Relaxed structures: GaAs0.0625Sb0.9375/AlAs on In0.49Ga0.51As(110)

Each layer is strained to the substrate's lattice, and an alloy is one quasirandom cell.

Bulk GaAs0.0625Sb0.9375, strained in its (110) plane (GaAs0.0625Sb0.9375), relaxed in r2SCAN+rVV10:
{"group": "Pmm2", "cell": {"a": 8.293, "b": 8.805, "c": 11.728}, "sites": [["As", "1d", 0.5, 0.5, 0.877], ["Ga", "2e", 0.2511, 0, 0.7474], ["Ga", "2e", 0.2518, 0, 0.2452], ["Ga", "2f", 0.2498, 0.5, 0.2473], ["Ga", "2f", 0.2617, 0.5, 0.7545], ["Ga", "2g", 0, 0.2503, 0.9973], ["Ga", "2g", 0, 0.2516, 0.4998], ["Ga", "2h", 0.5, 0.2499, 0.4975], ["Ga", "2h", 0.5, 0.2615, 0.991], ["Sb", "1a", 0, 0, 0.3772], ["Sb", "1a", 0, 0, 0.8772], ["Sb", "1b", 0, 0.5, 0.3778], ["Sb", "1b", 0, 0.5, 0.8771], ["Sb", "1c", 0.5, 0, 0.3774], ["Sb", "1c", 0.5, 0, 0.8787], ["Sb", "1d", 0.5, 0.5, 0.3775], ["Sb", "4i", 0.252, 0.2519, 0.6298], ["Sb", "4i", 0.2522, 0.252, 0.1252]]}

Bulk AlAs, strained in its (110) plane (AlAs), relaxed in r2SCAN+rVV10:
{"group": "Imm2", "cell": {"a": 3.937, "b": 4.146, "c": 5.864}, "sites": [["Al", "2b", 0, 0.5, 0.2531], ["As", "2a", 0, 0, 0.4969]]}

A superlattice of the two layers (32 Al, 34 As, 32 Ga and 30 Sb atoms), relaxed in r2SCAN:
128
Lattice="8.2929 0 0 0 11.728 0 0 0 33.3559" pbc="T T T"
Ga 4.146 0.093 1.038
Ga 0 5.953 1.03
Sb 2.053 4.364 1.097
Sb 6.24 4.364 1.097
Ga 4.146 5.915 1.068
Sb 2.054 10.288 1.1
Sb 6.239 10.288 1.1
Ga 0 0.169 1.161
As 0 1.489 3.279
Sb 4.146 1.482 3.267
Ga 1.978 2.935 3.302
Ga 6.315 2.935 3.302
Sb 0 7.341 3.263
Sb 4.146 7.335 3.275
Ga 2.076 8.879 3.299
Ga 6.217 8.879 3.299
Ga 0 0.148 5.381
Ga 4.146 0.077 5.479
Sb 2.055 4.385 5.49
Sb 6.238 4.385 5.49
Ga 0 5.942 5.481
Ga 4.146 5.909 5.473
Sb 2.056 10.301 5.487
Sb 6.237 10.301 5.487
Sb 0 1.459 7.691
Sb 4.146 1.481 7.691
Ga 2.062 3.001 7.706
Ga 6.231 3.001 7.706
Sb 0 7.343 7.691
Sb 4.146 7.346 7.691
Ga 2.059 8.894 7.706
Ga 6.234 8.894 7.706
Ga 4.146 0.074 9.9
Sb 2.055 4.384 9.925
Sb 6.237 4.384 9.925
Ga 0 5.938 9.898
Ga 4.146 5.908 9.906
Sb 2.056 10.299 9.929
Sb 6.237 10.299 9.929
Ga 0 0.146 9.997
As 0 1.491 12.086
Sb 4.146 1.485 12.099
Ga 1.978 2.926 12.118
Ga 6.315 2.926 12.118
Sb 0 7.345 12.101
Sb 4.146 7.336 12.094
Ga 2.076 8.872 12.121
Ga 6.217 8.872 12.121
Ga 0 0.166 14.18
Ga 4.146 0.092 14.304
Sb 2.052 4.38 14.32
Sb 6.241 4.38 14.32
Ga 4.146 5.906 14.277
Ga 0 5.952 14.309
Sb 2.053 10.308 14.313
Sb 6.24 10.308 14.313
Sb 0 1.458 16.483
Sb 4.146 1.469 16.531
Sb 0 7.331 16.529
Sb 4.146 7.331 16.487
Ga 2.068 3.03 16.575
Ga 6.225 3.03 16.575
Ga 2.066 8.907 16.552
Ga 6.227 8.907 16.552
As 2.075 4.393 18.628
As 6.218 4.393 18.628
As 2.075 10.246 18.622
As 6.218 10.246 18.622
Al 0 11.622 18.64
Al 0 5.766 18.67
Al 4.146 5.777 18.651
Al 4.146 11.627 18.666
As 0 1.446 20.567
As 4.146 1.447 20.586
Al 2.074 2.862 20.563
Al 6.219 2.862 20.563
As 0 7.312 20.59
As 4.146 7.312 20.582
Al 2.073 8.724 20.565
Al 6.22 8.724 20.565
As 2.073 4.376 22.528
As 6.22 4.376 22.528
Al 0 5.805 22.546
Al 4.146 5.805 22.542
As 2.073 10.243 22.527
As 6.22 10.243 22.527
Al 0 11.672 22.537
Al 4.146 11.671 22.545
As 0 1.447 24.509
As 4.146 1.448 24.508
Al 2.073 2.877 24.498
Al 6.22 2.877 24.498
As 0 7.312 24.509
As 4.146 7.312 24.508
Al 2.073 8.743 24.498
Al 6.22 8.743 24.498
As 2.073 4.378 26.464
As 6.22 4.378 26.464
Al 0 5.808 26.473
Al 4.146 5.809 26.476
As 2.073 10.245 26.465
As 6.22 10.245 26.465
Al 0 11.675 26.482
Al 4.146 11.674 26.473
As 4.146 1.444 28.443
Al 2.074 2.874 28.43
Al 6.219 2.874 28.43
As 0 7.309 28.441
As 4.146 7.31 28.447
Al 2.073 8.737 28.427
Al 6.22 8.737 28.427
As 0 1.442 28.463
As 2.075 4.383 30.386
As 6.218 4.383 30.386
Al 0 5.792 30.401
Al 4.146 5.801 30.417
As 2.075 10.238 30.39
As 6.218 10.238 30.39
Al 0 11.65 30.433
Al 4.146 11.654 30.404
As 4.146 1.453 32.337
Al 2.07 2.826 32.298
Al 6.223 2.826 32.298
As 0 7.318 32.338
Al 2.067 8.701 32.32
Al 6.226 8.701 32.32
As 0 1.448 32.383
As 4.146 7.313 32.378
